Relaxed surfaces of PrBi2O4Cl (P4/mmm)

Miller indices refer to the conventional cell with roughly a = 3.9 Å, c = 9.0 Å. A slab's termination, or an adsorbate's site, needn't be the most stable one. Unless it was free, the lattice is the bulk crystal's, which may come from another functional.

A (001) slab (8 Bi, 4 Cl, 16 O and 4 Pr atoms), relaxed in r2SCAN+rVV10:
32
Lattice="5.5525 0 0 0 5.5525 0 0 0 33.5824" pbc="T T F"
Cl 0 0 8.087
Bi 2.776 0 9.703
Bi 0 2.776 9.703
O 1.405 1.405 10.785
O 4.147 1.405 10.785
O 1.405 4.147 10.785
O 4.147 4.147 10.785
Pr 0 0 12.261
Pr 2.776 2.776 12.299
O 1.383 1.383 13.774
O 4.17 1.383 13.774
O 1.383 4.17 13.774
O 4.17 4.17 13.774
Bi 2.776 0 14.849
Bi 0 2.776 14.849
Cl 0 0 16.8
Cl 2.776 2.776 16.782
Bi 2.776 0 18.733
Bi 0 2.776 18.733
O 1.393 1.393 19.809
O 4.159 1.393 19.809
O 1.393 4.159 19.809
O 4.159 4.159 19.809
Pr 0 0 21.284
Pr 2.776 2.776 21.321
O 1.371 1.371 22.797
O 4.182 1.371 22.797
O 1.371 4.182 22.797
O 4.182 4.182 22.797
Bi 2.776 0 23.879
Bi 0 2.776 23.879
Cl 2.776 2.776 25.495

A (001) slab (4 Bi, 2 Cl, 8 O and 2 Pr atoms), relaxed in r2SCAN+rVV10 with the first 6 atoms held:
16
Lattice="3.9262 0 0 0 3.9262 0 0 0 31.6452" pbc="T T F"
Bi 1.963 1.963 12.917
Cl 0 0 14.854
Bi 1.963 1.963 16.791
O 1.963 0 17.866
O 0 1.963 17.866
Pr 0 0 19.36
Bi 1.963 1.963 7.811
O 1.963 0 8.798
O 0 1.963 8.798
Pr 0 0 10.385
O 1.963 0 11.799
O 0 1.963 11.799
O 1.963 0 20.784
O 0 1.963 20.784
Bi 1.963 1.963 21.938
Cl 0 0 23.409
